Relaxed structures from a DFT study of an adatom of H on free-standing monolayer MoS2 (2H) under 2% biaxial compression

They can include metastable forms and reference structures, such as a clean host or a free molecule. Learned potentials proposed many of the starting structures, and made any amorphous part.

A slab (HMo36S72, charge +2, net moment 1 μB), relaxed in r2SCAN+rVV10:
109
Lattice="18.6531 0 0 -9.3265 16.154 0 0 0 19" pbc="T T F"
S 0.004 1.797 7.293
S 3.111 1.794 7.287
S 6.217 1.793 7.275
S 9.326 1.798 7.277
S 12.438 1.794 7.286
S 15.538 1.795 7.293
S -1.552 4.481 7.285
S 1.555 4.484 7.28
S 4.663 4.488 7.276
S 7.775 4.487 7.274
S 10.879 4.484 7.276
S 13.987 4.487 7.283
S -3.111 7.175 7.276
S 0 7.179 7.277
S 3.113 7.179 7.276
S 6.218 7.177 7.277
S 9.325 7.181 7.276
S 12.437 7.179 7.276
S -4.666 9.874 7.276
S -1.552 9.871 7.274
S 1.556 9.871 7.277
S 4.665 9.873 7.282
S 7.774 9.871 7.287
S 10.878 9.868 7.282
S -6.22 12.567 7.287
S -3.111 12.563 7.276
S 0.001 12.568 7.276
S 3.116 12.566 7.285
S 6.219 12.558 7.295
S 9.325 12.56 7.292
S -7.769 15.258 7.292
S -4.664 15.26 7.281
S -1.552 15.257 7.276
S 1.554 15.257 7.283
S 4.659 15.262 7.294
S 7.774 15.256 7.343
Mo 0.041 0.024 8.886
Mo 6.222 -0.001 8.856
Mo 9.325 0.003 8.857
Mo 12.426 0.001 8.87
Mo 15.507 0.022 8.887
Mo 1.56 2.698 8.868
Mo 4.669 2.696 8.858
Mo 7.769 2.693 8.854
Mo 10.881 2.692 8.859
Mo 13.986 2.699 8.869
Mo 17.096 2.691 8.871
Mo -3.108 5.384 8.859
Mo 0.004 5.386 8.859
Mo 3.108 5.385 8.856
Mo 6.221 5.381 8.854
Mo 9.327 5.387 8.854
Mo 12.43 5.386 8.857
Mo -4.662 8.079 8.854
Mo -1.558 8.076 8.853
Mo 1.558 8.074 8.854
Mo 4.664 8.077 8.857
Mo 7.771 8.072 8.859
Mo 10.882 8.071 8.857
Mo -3.107 10.767 8.853
Mo 0.001 10.772 8.853
Mo 3.108 10.768 8.86
Mo 6.215 10.759 8.87
Mo 9.331 10.765 8.869
Mo 12.433 10.766 8.859
Mo 7.773 13.417 8.887
Mo -7.773 13.461 8.871
Mo -4.66 13.466 8.859
Mo -1.557 13.462 8.854
Mo 1.556 13.46 8.86
Mo 4.664 13.464 8.872
Mo -6.212 16.152 8.868
S 3.123 1.801 10.443
S 6.221 1.794 10.436
S 9.322 1.798 10.435
S 12.426 1.801 10.446
S -1.552 4.495 10.441
S 1.559 4.497 10.441
S 4.666 4.491 10.435
S 7.775 4.486 10.434
S 10.877 4.488 10.436
S 13.983 4.5 10.439
S -3.11 7.181 10.434
S -0.001 7.184 10.433
S 3.111 7.179 10.435
S 6.216 7.173 10.435
S 9.327 7.177 10.436
S 12.439 7.18 10.435
S -4.661 9.872 10.434
S -1.552 9.871 10.431
S 1.551 9.868 10.434
S 4.655 9.863 10.442
S 7.775 9.858 10.445
S 10.887 9.859 10.44
S -6.208 12.56 10.439
S -3.107 12.56 10.434
S -0.003 12.565 10.434
S 3.104 12.56 10.442
S -4.651 15.257 10.44
S -1.552 15.255 10.435
S 1.541 15.254 10.44
S 7.776 15.258 10.369
S 0.011 1.823 10.457
S 15.532 1.82 10.458
S 6.201 12.539 10.457
S 9.344 12.542 10.459
S -7.744 15.252 10.458
S 4.634 15.255 10.457
H 7.782 15.262 11.726

A slab (HMo36S72, charge +1), relaxed in r2SCAN+rVV10:
109
Lattice="18.6531 0 0 -9.3265 16.154 0 0 0 19" pbc="T T F"
S 0.006 1.798 7.296
S 3.11 1.795 7.292
S 6.218 1.796 7.283
S 9.326 1.796 7.284
S 12.434 1.796 7.293
S 15.538 1.798 7.297
S -1.554 4.483 7.292
S 1.557 4.487 7.288
S 4.665 4.487 7.284
S 7.772 4.487 7.282
S 10.879 4.487 7.284
S 13.987 4.487 7.288
S -3.11 7.177 7.284
S 0.001 7.178 7.284
S 3.11 7.179 7.284
S 6.219 7.178 7.284
S 9.325 7.178 7.284
S 12.434 7.179 7.284
S -4.665 9.872 7.284
S -1.554 9.872 7.282
S 1.557 9.872 7.284
S 4.665 9.869 7.289
S 7.772 9.87 7.294
S 10.88 9.869 7.289
S -6.221 12.566 7.292
S -3.11 12.565 7.284
S 0.002 12.566 7.284
S 3.112 12.566 7.292
S 6.218 12.557 7.297
S 9.327 12.557 7.297
S -7.766 15.26 7.296
S -4.662 15.259 7.288
S -1.554 15.258 7.283
S 1.553 15.259 7.288
S 4.657 15.26 7.297
S 7.772 15.256 7.342
Mo 0.039 0.022 8.886
Mo 3.118 0 8.873
Mo 6.221 0.002 8.862
Mo 9.324 0.002 8.863
Mo 12.427 0 8.873
Mo 15.506 0.022 8.886
Mo -1.554 2.691 8.874
Mo 1.559 2.699 8.873
Mo 4.667 2.694 8.864
Mo 7.772 2.693 8.861
Mo 10.877 2.694 8.865
Mo 13.985 2.699 8.873
Mo 0.002 5.385 8.865
Mo 3.112 5.386 8.862
Mo 6.219 5.384 8.861
Mo 9.325 5.384 8.861
Mo 12.432 5.386 8.863
Mo 15.542 5.385 8.865
Mo -4.664 8.076 8.861
Mo -1.554 8.076 8.86
Mo 1.555 8.076 8.861
Mo 4.664 8.073 8.863
Mo 7.772 8.072 8.865
Mo 10.88 8.073 8.863
Mo -3.109 10.769 8.86
Mo 0.001 10.769 8.86
Mo 3.11 10.767 8.865
Mo 6.214 10.761 8.874
Mo 9.331 10.761 8.874
Mo 12.435 10.767 8.865
Mo 7.773 13.417 8.887
Mo -7.773 13.462 8.874
Mo -4.661 13.463 8.864
Mo -1.554 13.462 8.86
Mo 1.553 13.463 8.865
Mo 4.664 13.462 8.875
S 3.12 1.801 10.447
S 6.222 1.796 10.44
S 9.322 1.796 10.441
S 12.424 1.801 10.448
S -1.554 4.494 10.444
S 1.56 4.498 10.444
S 4.667 4.489 10.44
S 7.772 4.487 10.439
S 10.877 4.489 10.441
S 13.984 4.498 10.445
S -3.109 7.182 10.439
S 0 7.182 10.439
S 3.109 7.179 10.44
S 6.217 7.175 10.441
S 9.327 7.175 10.441
S 12.436 7.179 10.44
S -4.661 9.87 10.439
S -1.554 9.872 10.436
S 1.552 9.87 10.439
S 4.657 9.861 10.445
S 7.772 9.859 10.448
S 10.888 9.861 10.445
S -6.211 12.56 10.444
S -3.106 12.563 10.439
S -0.002 12.563 10.439
S 3.103 12.56 10.444
S -4.651 15.256 10.444
S -1.554 15.256 10.439
S 1.542 15.256 10.445
S 7.774 15.257 10.362
S 0.012 1.82 10.458
S 15.533 1.82 10.459
S 6.202 12.542 10.459
S 9.343 12.541 10.459
S -7.744 15.254 10.459
S 4.636 15.254 10.459
H 7.776 15.259 11.718

A slab (HMo36S72, charge +1), relaxed in r2SCAN+rVV10:
109
Lattice="18.6531 0 0 -9.3265 16.154 0 0 0 19" pbc="T T F"
S 6.214 1.795 7.747
S 9.326 1.796 7.732
S 12.439 1.795 7.735
S -1.552 4.476 7.748
S 4.663 4.48 7.744
S 7.772 4.486 7.732
S 10.881 4.487 7.729
S 13.991 4.483 7.735
S -3.109 7.176 7.732
S 0 7.172 7.736
S 3.11 7.174 7.735
S 6.22 7.178 7.733
S 9.327 7.18 7.732
S 12.434 7.179 7.732
S -4.668 9.874 7.739
S -1.558 9.873 7.733
S 1.555 9.871 7.731
S 4.669 9.873 7.735
S 7.778 9.875 7.744
S 10.879 9.875 7.747
S -3.122 12.572 7.749
S -0.003 12.566 7.733
S 3.115 12.567 7.736
S -1.559 15.259 7.739
S 1.557 15.258 7.732
S 4.674 15.26 7.748
S 0.001 1.77 7.791
S 3.107 1.782 7.776
S 15.551 1.79 7.755
S 1.556 4.473 7.754
S -6.233 12.573 7.773
S 6.23 12.57 7.754
S 9.336 12.571 7.776
S -7.771 15.256 7.828
S -4.678 15.265 7.773
S 7.794 15.268 7.791
Mo 6.226 0.004 9.329
Mo 9.329 0.002 9.31
Mo 12.434 0.002 9.314
Mo 15.538 0.004 9.343
Mo 4.668 2.695 9.336
Mo 7.776 2.694 9.314
Mo 10.881 2.693 9.308
Mo 13.987 2.693 9.32
Mo 17.092 2.695 9.343
Mo 0 5.383 9.322
Mo 3.112 5.385 9.32
Mo 6.221 5.385 9.313
Mo 9.328 5.384 9.308
Mo 12.434 5.383 9.308
Mo 15.542 5.384 9.314
Mo -1.555 8.076 9.309
Mo 1.555 8.076 9.31
Mo 4.665 8.076 9.311
Mo 7.773 8.073 9.313
Mo 10.881 8.072 9.314
Mo 13.989 8.074 9.31
Mo -3.11 10.768 9.316
Mo 0 10.769 9.308
Mo 3.11 10.769 9.309
Mo 6.219 10.766 9.32
Mo 9.326 10.763 9.336
Mo 12.436 10.759 9.329
Mo -4.666 13.463 9.343
Mo -1.554 13.463 9.316
Mo 1.555 13.462 9.309
Mo 4.664 13.462 9.322
Mo 0.002 -0.001 9.393
Mo 3.122 0.016 9.379
Mo 1.56 2.692 9.351
Mo 10.873 13.442 9.379
Mo 7.775 13.457 9.351
S 3.127 1.823 10.936
S 6.235 1.802 10.904
S 9.332 1.796 10.888
S 12.428 1.797 10.891
S 15.526 1.805 10.915
S -0.009 1.852 10.938
S -1.563 4.505 10.903
S 1.558 4.505 10.908
S 4.672 4.5 10.9
S 7.778 4.49 10.889
S 10.881 4.487 10.886
S 13.984 4.492 10.891
S -3.109 7.181 10.888
S 0 7.185 10.89
S 3.11 7.185 10.89
S 6.218 7.179 10.889
S 9.327 7.173 10.889
S 12.436 7.174 10.888
S -4.655 9.858 10.895
S -1.551 9.87 10.887
S 1.554 9.872 10.885
S 4.659 9.868 10.89
S 7.765 9.857 10.9
S 10.883 9.853 10.904
S -6.197 12.526 10.926
S 9.31 12.534 10.936
S -3.098 12.558 10.901
S 0.003 12.562 10.887
S 3.103 12.561 10.89
S 6.204 12.551 10.907
S 7.718 15.235 10.938
S -4.62 15.257 10.926
S -1.539 15.256 10.895
S 1.553 15.256 10.888
S 4.643 15.254 10.903
S -7.615 15.165 11.067
H -8.839 15.874 11.271

A slab (HMo36S72, net moment 1 μB), relaxed in r2SCAN+rVV10:
109
Lattice="18.6531 0 0 -9.3265 16.154 0 0 0 19" pbc="T T F"
S 12.432 1.797 7.346
S 15.546 1.812 7.337
S 4.649 15.246 7.337
S 0.004 1.775 7.402
S 3.103 1.792 7.381
S 6.211 1.795 7.365
S 9.321 1.795 7.352
S -1.547 4.48 7.372
S 1.554 4.479 7.381
S 4.66 4.487 7.372
S 7.767 4.49 7.361
S 10.878 4.492 7.352
S 13.991 4.496 7.351
S -3.105 7.18 7.362
S 0.004 7.176 7.371
S 3.11 7.179 7.375
S 6.216 7.183 7.372
S 9.323 7.185 7.365
S 12.435 7.185 7.358
S -4.664 9.875 7.365
S -1.552 9.871 7.365
S 1.559 9.87 7.371
S 4.67 9.877 7.381
S 7.771 9.878 7.381
S 10.878 9.877 7.372
S -6.224 12.568 7.378
S -3.112 12.564 7.365
S 0.001 12.561 7.362
S 3.118 12.561 7.372
S 6.237 12.571 7.402
S 9.318 12.574 7.403
S 7.787 15.248 7.42
S -7.785 15.259 7.403
S -4.669 15.256 7.372
S -1.559 15.254 7.359
S 1.547 15.251 7.351
Mo 6.22 -0.001 8.941
Mo 9.325 0 8.93
Mo 12.428 -0.001 8.922
Mo 15.511 0.02 8.885
Mo 4.664 2.692 8.95
Mo 7.772 2.692 8.935
Mo 10.878 2.694 8.924
Mo 13.987 2.7 8.922
Mo -3.11 5.384 8.937
Mo 6.218 5.385 8.945
Mo 9.326 5.385 8.935
Mo 12.435 5.386 8.93
Mo -4.662 8.076 8.938
Mo -1.553 8.076 8.943
Mo 1.555 8.077 8.95
Mo 7.773 8.076 8.95
Mo 10.883 8.076 8.941
Mo -6.215 10.768 8.949
Mo -3.107 10.768 8.942
Mo 0.001 10.769 8.943
Mo -4.661 13.46 8.949
Mo -1.553 13.461 8.938
Mo 1.554 13.463 8.937
Mo 3.117 0.001 8.96
Mo 1.556 2.689 8.966
Mo 17.096 2.686 8.953
Mo 0 5.384 8.952
Mo 3.109 5.384 8.952
Mo 4.664 8.077 8.952
Mo 3.109 10.77 8.952
Mo 6.221 10.77 8.966
Mo 9.33 10.762 8.96
Mo -7.765 13.458 8.971
Mo 4.668 13.467 8.953
Mo 7.782 13.462 9.008
Mo -9.321 16.145 9.008
S 3.119 1.798 10.537
S 6.226 1.794 10.518
S 9.33 1.796 10.506
S 12.433 1.797 10.496
S 15.529 1.786 10.503
S -1.563 4.487 10.522
S 1.555 4.493 10.533
S 4.668 4.488 10.526
S 7.777 4.485 10.515
S 10.882 4.484 10.506
S 13.985 4.485 10.508
S -3.11 7.177 10.516
S -0.003 7.181 10.526
S 3.108 7.18 10.528
S 6.22 7.175 10.526
S 9.331 7.173 10.518
S 12.438 7.174 10.513
S -4.658 9.867 10.519
S -1.554 9.871 10.519
S 1.552 9.874 10.526
S 4.659 9.869 10.533
S 7.775 9.861 10.537
S 10.891 9.86 10.527
S -6.202 12.555 10.535
S -3.102 12.562 10.519
S 0.001 12.567 10.516
S 3.104 12.572 10.523
S -4.648 15.254 10.527
S -1.548 15.257 10.513
S 1.554 15.262 10.508
S 4.663 15.275 10.503
S -0.004 1.814 10.551
S 9.347 12.538 10.551
S 6.199 12.558 10.551
S -7.739 15.252 10.551
S 7.855 15.209 10.705
H 8.736 14.699 11.663

A slab (HMo36S72, net moment 1 μB), relaxed in r2SCAN+rVV10:
109
Lattice="18.6531 0 0 -9.3265 16.154 0 0 0 19" pbc="T T F"
S 0.005 1.815 7.619
S 9.317 1.795 7.641
S 12.429 1.795 7.625
S 15.542 1.796 7.622
S -1.553 4.496 7.627
S 7.767 4.486 7.65
S 10.875 4.491 7.635
S 13.986 4.493 7.625
S -3.11 7.187 7.634
S 0.004 7.18 7.638
S 3.113 7.175 7.649
S 9.325 7.185 7.65
S 12.431 7.187 7.641
S -1.558 9.877 7.644
S 1.556 9.871 7.642
S 4.669 9.87 7.649
S -0.007 12.565 7.644
S 3.11 12.56 7.638
S 7.757 15.242 7.619
S 1.548 15.254 7.633
S 4.656 15.251 7.627
S 3.113 1.763 7.7
S 6.207 1.791 7.667
S 1.565 4.477 7.655
S 4.662 4.474 7.664
S 6.219 7.179 7.653
S -4.668 9.882 7.654
S 7.782 9.88 7.664
S 10.879 9.883 7.667
S -6.234 12.583 7.707
S -3.125 12.574 7.67
S 6.232 12.56 7.655
S 9.356 12.576 7.7
S -7.754 15.246 7.743
S -4.687 15.261 7.707
S -1.565 15.255 7.654
Mo 6.228 0.001 9.249
Mo 9.329 0 9.218
Mo 12.433 0 9.204
Mo 15.534 -0.001 9.2
Mo 18.61 0.025 9.161
Mo -1.559 2.702 9.2
Mo 1.556 2.688 9.241
Mo 7.773 2.693 9.229
Mo 10.88 2.693 9.209
Mo 13.986 2.694 9.198
Mo -3.11 5.387 9.204
Mo -0.001 5.385 9.215
Mo 3.109 5.386 9.233
Mo 6.218 5.384 9.231
Mo 9.326 5.385 9.221
Mo 12.434 5.385 9.209
Mo -4.662 8.075 9.218
Mo -1.554 8.077 9.214
Mo 1.555 8.077 9.219
Mo 4.663 8.077 9.228
Mo 7.773 8.077 9.231
Mo 10.881 8.076 9.229
Mo -6.213 10.76 9.249
Mo -3.106 10.768 9.232
Mo 0.001 10.768 9.219
Mo 3.11 10.769 9.219
Mo 6.217 10.768 9.233
Mo -1.552 13.46 9.232
Mo 1.555 13.461 9.214
Mo 4.662 13.463 9.215
Mo 7.777 13.463 9.241
Mo 3.118 -0.001 9.327
Mo 4.665 2.69 9.256
Mo 9.329 10.769 9.256
Mo -7.767 13.454 9.327
Mo -4.66 13.46 9.274
S -0.017 1.8 10.788
S 6.234 1.801 10.823
S 9.337 1.795 10.795
S 12.438 1.796 10.78
S 15.537 1.799 10.772
S -1.562 4.488 10.784
S 1.546 4.495 10.804
S 4.665 4.499 10.816
S 7.778 4.489 10.804
S 10.886 4.484 10.789
S 13.99 4.484 10.78
S -3.106 7.173 10.789
S -0.002 7.178 10.792
S 3.105 7.184 10.804
S 6.217 7.18 10.807
S 9.328 7.173 10.804
S 12.44 7.17 10.795
S -4.65 9.853 10.81
S -1.547 9.865 10.798
S 1.555 9.871 10.796
S 4.657 9.873 10.804
S 7.763 9.864 10.816
S 10.884 9.855 10.823
S -3.088 12.552 10.823
S 0.01 12.561 10.798
S 3.109 12.567 10.792
S 6.207 12.568 10.804
S -1.531 15.254 10.81
S 1.562 15.257 10.788
S 4.659 15.263 10.784
S 7.759 15.269 10.788
S 3.108 1.826 10.851
S -6.186 12.512 10.856
S 9.299 12.549 10.851
S -4.603 15.255 10.856
S -7.491 15.094 11.173
H -8.65 15.762 11.381

A slab (HMo36S72, net moment 1 μB), relaxed in r2SCAN+rVV10:
109
Lattice="18.6531 0 0 -9.3265 16.154 0 0 0 19" pbc="T T F"
S 0.008 1.818 7.338
S 3.122 1.802 7.346
S -7.748 15.252 7.337
S 6.234 1.801 7.351
S 9.343 1.801 7.364
S 12.452 1.798 7.381
S 15.551 1.781 7.401
S -1.551 4.486 7.372
S 1.564 4.502 7.351
S 4.677 4.498 7.351
S 7.787 4.496 7.36
S 10.895 4.492 7.371
S 14.001 4.484 7.381
S -3.102 7.182 7.371
S 0.007 7.186 7.362
S 3.12 7.19 7.358
S 6.231 7.191 7.364
S 9.338 7.189 7.371
S 12.445 7.184 7.375
S -4.658 9.876 7.371
S -1.546 9.876 7.365
S 1.566 9.88 7.365
S 4.676 9.883 7.371
S 7.783 9.884 7.381
S 10.885 9.882 7.38
S -6.217 12.567 7.371
S -3.1 12.566 7.361
S 0.013 12.569 7.365
S 3.125 12.573 7.377
S 6.237 12.579 7.402
S 9.318 12.577 7.401
S -4.646 15.257 7.35
S -1.539 15.26 7.358
S 1.571 15.262 7.371
S 4.687 15.265 7.403
S 7.768 15.254 7.42
Mo 0.044 0.025 8.886
Mo 3.127 0.005 8.921
Mo 6.23 0.006 8.929
Mo 9.335 0.005 8.941
Mo 1.568 2.705 8.922
Mo 4.676 2.7 8.924
Mo 7.783 2.698 8.934
Mo 10.891 2.698 8.949
Mo 0.012 5.39 8.937
Mo 3.12 5.392 8.93
Mo 6.228 5.391 8.934
Mo 9.337 5.39 8.944
Mo -4.653 8.082 8.95
Mo -1.545 8.082 8.943
Mo 1.564 8.082 8.938
Mo 4.672 8.081 8.941
Mo 7.782 8.082 8.949
Mo -3.1 10.775 8.943
Mo 0.009 10.774 8.941
Mo 3.117 10.774 8.948
Mo -4.652 13.469 8.937
Mo -1.545 13.467 8.937
Mo 1.562 13.466 8.948
Mo 12.438 0.006 8.959
Mo -1.542 2.692 8.953
Mo 13.999 2.695 8.966
Mo -3.098 5.39 8.952
Mo 12.445 5.39 8.952
Mo 10.891 8.083 8.952
Mo -6.208 10.776 8.951
Mo 6.225 10.768 8.959
Mo 9.334 10.775 8.965
Mo -7.766 13.473 8.952
Mo 4.667 13.463 8.97
Mo 7.772 13.467 9.007
Mo 6.222 16.151 9.008
S 0.026 1.792 10.504
S 3.122 1.802 10.496
S 6.225 1.801 10.506
S 9.329 1.8 10.518
S 12.435 1.803 10.537
S -1.536 4.493 10.523
S 1.57 4.49 10.508
S 4.672 4.489 10.506
S 7.778 4.49 10.514
S 10.887 4.493 10.525
S 14 4.499 10.533
S -3.096 7.187 10.525
S 0.012 7.183 10.516
S 3.117 7.18 10.513
S 6.224 7.179 10.518
S 9.335 7.181 10.525
S 12.446 7.186 10.528
S -4.65 9.879 10.525
S -1.545 9.877 10.519
S 1.56 9.873 10.519
S 4.664 9.865 10.526
S 7.78 9.867 10.536
S 10.896 9.874 10.532
S -6.203 12.577 10.522
S -3.1 12.573 10.515
S 0.003 12.568 10.519
S 3.104 12.561 10.534
S -7.761 15.28 10.503
S -4.653 15.268 10.507
S -1.55 15.263 10.513
S 1.549 15.26 10.526
S 15.559 1.82 10.55
S 6.208 12.543 10.55
S 9.356 12.564 10.55
S 4.64 15.258 10.551
S 7.7 15.213 10.703
H 6.82 14.705 11.663

A slab (HMo36S72, charge +1), relaxed in HSE06:
109
Lattice="18.5239 0 0 -9.262 16.0422 0 0 0 19" pbc="T T F"
S 0.007 1.786 7.308
S 3.089 1.783 7.303
S 6.175 1.784 7.294
S 9.262 1.784 7.293
S 12.349 1.783 7.302
S 15.431 1.786 7.307
S -1.543 4.452 7.302
S 1.547 4.456 7.298
S 4.633 4.456 7.294
S 7.719 4.456 7.292
S 10.804 4.456 7.293
S 13.891 4.457 7.297
S -3.088 7.128 7.293
S 0.001 7.128 7.293
S 3.088 7.129 7.293
S 6.176 7.129 7.293
S 9.261 7.129 7.293
S 12.349 7.13 7.293
S -4.633 9.804 7.293
S -1.543 9.804 7.292
S 1.546 9.804 7.293
S 4.632 9.801 7.298
S 7.719 9.802 7.302
S 10.805 9.801 7.298
S -6.178 12.48 7.302
S -3.088 12.479 7.294
S 0.002 12.479 7.293
S 3.091 12.48 7.302
S 6.175 12.47 7.306
S 9.263 12.47 7.307
S -7.712 15.155 7.308
S -4.629 15.153 7.299
S -1.543 15.152 7.293
S 1.542 15.153 7.298
S 4.626 15.155 7.307
S 7.719 15.151 7.354
Mo 0.038 0.022 8.89
Mo 3.096 0 8.876
Mo 6.178 0.002 8.864
Mo 9.26 0.002 8.864
Mo 12.341 0 8.874
Mo 15.399 0.022 8.889
Mo -1.543 2.673 8.877
Mo 1.549 2.681 8.875
Mo 4.635 2.676 8.866
Mo 7.719 2.675 8.862
Mo 10.802 2.676 8.865
Mo 13.889 2.681 8.874
Mo -3.089 5.348 8.866
Mo 0.002 5.348 8.866
Mo 3.091 5.349 8.864
Mo 6.176 5.347 8.862
Mo 9.261 5.347 8.862
Mo 12.347 5.349 8.863
Mo -4.631 8.021 8.862
Mo -1.543 8.021 8.861
Mo 1.544 8.021 8.862
Mo 4.632 8.018 8.864
Mo 7.718 8.017 8.865
Mo 10.805 8.018 8.863
Mo -6.175 10.693 8.866
Mo -3.087 10.695 8.861
Mo 0.001 10.695 8.861
Mo 3.088 10.693 8.866
Mo 6.171 10.687 8.874
Mo 9.266 10.687 8.874
Mo 7.719 13.324 8.889
Mo -7.719 13.369 8.877
Mo -4.629 13.37 8.867
Mo -1.543 13.369 8.862
Mo 1.542 13.37 8.866
Mo 4.632 13.369 8.876
S 3.099 1.789 10.442
S 6.179 1.784 10.434
S 9.259 1.784 10.433
S 12.338 1.789 10.44
S -1.544 4.464 10.437
S 1.55 4.468 10.438
S 4.635 4.459 10.434
S 7.719 4.456 10.431
S 10.802 4.459 10.433
S 13.887 4.468 10.437
S -3.087 7.133 10.432
S 0 7.133 10.432
S 3.087 7.13 10.433
S 6.174 7.125 10.433
S 9.263 7.125 10.433
S 12.35 7.13 10.432
S -4.628 9.802 10.432
S -1.543 9.804 10.43
S 1.541 9.802 10.432
S 4.624 9.793 10.437
S 7.718 9.79 10.44
S 10.813 9.792 10.437
S -6.167 12.473 10.438
S -3.084 12.476 10.432
S -0.002 12.476 10.432
S 3.081 12.474 10.437
S 7.718 15.15 10.359
S -4.617 15.15 10.438
S -1.543 15.15 10.433
S 1.531 15.15 10.437
S 0.012 1.81 10.453
S 15.425 1.809 10.452
S 6.158 12.453 10.452
S 9.279 12.453 10.452
S -7.689 15.148 10.453
S 4.602 15.148 10.452
H 7.714 15.151 11.708

A slab (HMo36S72, charge -1), relaxed in r2SCAN+rVV10:
109
Lattice="18.6531 0 0 -9.3265 16.154 0 0 0 19" pbc="T T F"
S 12.429 1.799 7.34
S 15.546 1.819 7.316
S 13.991 4.5 7.349
S 1.544 15.25 7.349
S 4.643 15.244 7.316
S 0.003 1.764 7.408
S 3.099 1.787 7.394
S 6.208 1.793 7.377
S 9.318 1.795 7.357
S -1.545 4.482 7.371
S 1.551 4.472 7.392
S 4.657 4.485 7.384
S 7.766 4.491 7.372
S 10.877 4.495 7.357
S -3.105 7.184 7.367
S 0.005 7.178 7.378
S 3.11 7.179 7.386
S 6.217 7.186 7.384
S 9.324 7.189 7.377
S 12.435 7.187 7.368
S -4.665 9.877 7.378
S -1.553 9.871 7.374
S 1.558 9.869 7.378
S 4.675 9.883 7.392
S 7.775 9.885 7.394
S 10.879 9.881 7.386
S -6.226 12.569 7.397
S -3.114 12.563 7.378
S -0.001 12.559 7.367
S 3.118 12.559 7.37
S 6.246 12.578 7.408
S 9.316 12.585 7.429
S 7.808 15.236 7.402
S -7.795 15.256 7.429
S -4.672 15.254 7.386
S -1.561 15.253 7.368
Mo 15.527 0.01 8.834
Mo 9.328 -0.001 8.935
Mo 7.772 2.692 8.944
Mo 10.879 2.694 8.925
Mo 13.99 2.696 8.911
Mo 17.082 2.682 8.941
Mo -3.109 5.384 8.937
Mo 9.327 5.386 8.944
Mo 12.437 5.384 8.935
Mo -4.66 8.076 8.947
Mo -1.552 13.46 8.947
Mo 1.555 13.462 8.937
Mo 4.664 13.481 8.941
Mo 3.106 16.152 8.91
Mo 1.552 2.682 8.976
Mo 4.661 2.69 8.961
Mo -0.003 5.385 8.957
Mo 3.106 5.383 8.962
Mo 6.217 5.385 8.955
Mo -1.553 8.076 8.95
Mo 1.554 8.078 8.958
Mo 4.664 8.08 8.962
Mo 7.773 8.08 8.961
Mo 10.885 8.077 8.954
Mo -6.213 10.767 8.965
Mo -3.105 10.767 8.953
Mo 0.001 10.769 8.95
Mo 3.107 10.772 8.957
Mo 6.226 10.776 8.976
Mo 9.334 10.764 8.974
Mo -7.761 13.456 8.997
Mo -4.659 13.459 8.965
Mo 7.79 13.494 9.04
Mo 9.308 16.123 9.04
Mo -6.21 16.15 8.974
Mo -3.107 16.151 8.953
S 3.114 1.794 10.549
S 6.225 1.794 10.528
S 9.335 1.794 10.511
S 12.441 1.792 10.486
S 15.533 1.751 10.486
S -1.568 4.476 10.519
S 1.548 4.489 10.539
S 4.665 4.487 10.536
S 7.778 4.484 10.523
S 10.886 4.48 10.511
S 13.992 4.473 10.506
S -3.109 7.171 10.521
S -0.004 7.18 10.534
S 3.107 7.181 10.536
S 6.218 7.179 10.536
S 9.331 7.174 10.528
S 12.441 7.17 10.521
S -4.654 9.863 10.531
S -1.551 9.87 10.528
S 1.552 9.876 10.534
S 4.659 9.877 10.539
S 7.776 9.868 10.549
S 10.892 9.859 10.544
S -3.097 12.561 10.531
S 0.007 12.568 10.521
S 3.112 12.582 10.519
S -4.646 15.253 10.544
S -1.543 15.257 10.521
S 1.567 15.262 10.506
S 4.696 15.288 10.486
S -0.019 1.815 10.557
S 9.348 12.543 10.577
S -6.196 12.552 10.555
S 6.191 12.571 10.557
S -7.743 15.249 10.576
S 7.905 15.18 10.795
H 8.874 14.622 11.684
